Relaxed crystal structures

MoZn7 (Fm-3m), relaxed in PBEsol:
{"group": "Fm-3m", "cell": {"a": 7.668}, "sites": [["Mo", "4a", 0, 0, 0], ["Zn", "4b", 0.5, 0.5, 0.5], ["Zn", "24d", 0, 0.25, 0.25]]}

ScMoGe (Pnma), relaxed in r2SCAN:
{"group": "Pnma", "cell": {"a": 7.077, "b": 3.567, "c": 8.305}, "sites": [["Sc", "4c", 0.05, 0.25, 0.1651], ["Mo", "4c", 0.1206, 0.25, 0.5555], ["Ge", "4c", 0.2491, 0.25, 0.8594]]}

Ta6Mo5Pt (Immm), relaxed in r2SCAN:
{"group": "Immm", "cell": {"a": 4.549, "b": 6.421, "c": 13.636}, "sites": [["Ta", "4g", 0, 0.2422, 0], ["Ta", "8l", 0, 0.254, 0.3308], ["Mo", "2b", 0, 0.5, 0.5], ["Mo", "4i", 0, 0, 0.1672], ["Mo", "4j", 0.5, 0, 0.3371], ["Pt", "2c", 0.5, 0.5, 0]]}

TaMo (Pm-3m), relaxed in r2SCAN:
{"group": "Pm-3m", "cell": {"a": 3.215}, "sites": [["Ta", "1a", 0, 0, 0], ["Mo", "1b", 0.5, 0.5, 0.5]]}

Mo3B2 (P4/mbm), relaxed in r2SCAN:
{"group": "P4/mbm", "cell": {"a": 6.01, "c": 3.145}, "sites": [["Mo", "2a", 0, 0, 0], ["Mo", "4h", 0.1729, 0.6729, 0.5], ["B", "4g", 0.3877, 0.8877, 0]]}
